Relaxed crystal structures

Mg4ZnS5 (I-4m2), relaxed in r2SCAN:
{"group": "I-4m2", "cell": {"a": 3.957, "c": 28.144}, "sites": [["Mg", "4e", 0, 0, 0.1989], ["Mg", "4e", 0, 0, 0.4032], ["Zn", "2a", 0, 0, 0], ["S", "2c", 0, 0.5, 0.25], ["S", "4f", 0, 0.5, 0.0459], ["S", "4f", 0, 0.5, 0.6478]]}

MgCd2Zn2S5 (I-4m2), relaxed in r2SCAN:
{"group": "I-4m2", "cell": {"a": 3.967, "c": 28.466}, "sites": [["Mg", "2a", 0, 0, 0], ["Zn", "4e", 0, 0, 0.4048], ["Cd", "4e", 0, 0, 0.1951], ["S", "2c", 0, 0.5, 0.25], ["S", "4f", 0, 0.5, 0.05], ["S", "4f", 0, 0.5, 0.64]]}
